Relaxed point defects in NbSiO4 (I41/amd)

Each is one defect in a periodic cell, named by the atoms that it adds and removes. Nearby atoms may have rearranged, and its site needn't be the most stable one. Unless it was free, the lattice is the bulk crystal's, which may come from another functional.

One O vacancy (Nb16O63Si16), relaxed in r2SCAN:
95
Lattice="6.6118 -6.6118 5.8609 6.6118 6.6118 5.8609 -6.6118 6.6118 5.8609" pbc="T T T"
Si 0 1.401 2.09
O -1.18 1.556 3.254
O 1.18 1.556 3.254
Nb 3.293 1.637 3.66
O 3.301 -2.852 4.035
O 3.301 -0.476 4.038
O -3.311 3.761 4.038
O 3.311 3.761 4.038
O 0 3.742 4.753
Si 3.302 -1.666 5.137
Nb 0 1.627 5.085
Si -3.307 4.951 5.136
Si 3.307 4.951 5.136
O 2.111 1.65 5.483
O 4.49 1.647 5.498
O 2.115 -1.669 6.241
O 4.494 -1.669 6.231
O -2.117 4.941 6.233
O 2.117 4.941 6.233
O -4.495 4.973 6.239
O 4.495 4.973 6.239
Nb 6.612 -1.68 6.605
Si 3.297 1.646 6.59
Nb 0 4.941 6.595
Nb 6.612 5.001 6.63
O 6.612 -3.893 6.953
O 0 0.458 6.952
O 6.612 0.46 6.962
O 0 2.834 6.953
O 6.612 2.855 6.975
O 0 7.07 6.969
O 3.298 0.455 7.689
O 3.3 2.835 7.691
O -3.293 7.065 7.69
O 3.293 7.065 7.69
Nb 3.304 -1.66 8.068
Si 0 1.646 8.05
Si 6.612 1.651 8.061
Nb -3.301 4.951 8.067
Nb 3.301 4.951 8.067
Si 0 8.264 8.067
O 5.424 -1.681 8.422
O 7.799 -1.681 8.422
O -1.188 4.949 8.434
O 1.188 4.949 8.434
O 5.421 4.965 8.442
O 7.802 4.965 8.442
O -1.191 1.636 9.15
O 1.191 1.636 9.15
O 5.422 1.642 9.16
O 7.801 1.642 9.16
O -1.19 8.274 9.165
O 1.19 8.274 9.165
Si 6.612 -1.681 9.523
Nb 3.305 1.644 9.523
Nb 9.919 1.644 9.523
Si 6.612 4.939 9.542
Si 0 4.965 9.533
Nb 3.319 8.249 9.521
O 3.319 -0.472 9.898
O 9.904 -0.472 9.898
O 3.31 3.759 9.896
O 3.311 6.135 9.899
O 6.612 -0.488 10.622
O 6.612 3.747 10.629
O 0 3.778 10.638
O 6.612 6.117 10.645
O 0 6.152 10.63
O 0 10.41 10.648
Nb 6.612 1.638 10.994
Nb 0 1.671 10.993
Si 3.31 4.946 10.998
Nb 0 8.275 10.995
O 4.501 8.261 11.344
O 2.118 1.648 11.359
O 4.496 1.646 11.359
O 8.727 1.646 11.359
O 11.105 1.648 11.359
O 2.121 8.259 11.359
O 2.118 4.943 12.092
O 4.497 4.943 12.102
Si 3.308 1.648 12.457
Si 9.915 1.648 12.457
Nb 6.612 4.958 12.476
Si 3.315 8.258 12.451
O 6.612 2.842 12.834
O 3.314 7.067 13.549
O 3.303 2.835 13.557
O 9.92 2.835 13.557
O 3.312 9.446 13.552
Nb 3.308 4.951 13.929
O 5.424 5 14.323
O 7.799 5 14.323
Si 6.612 4.995 15.426
O 6.612 6.177 16.568
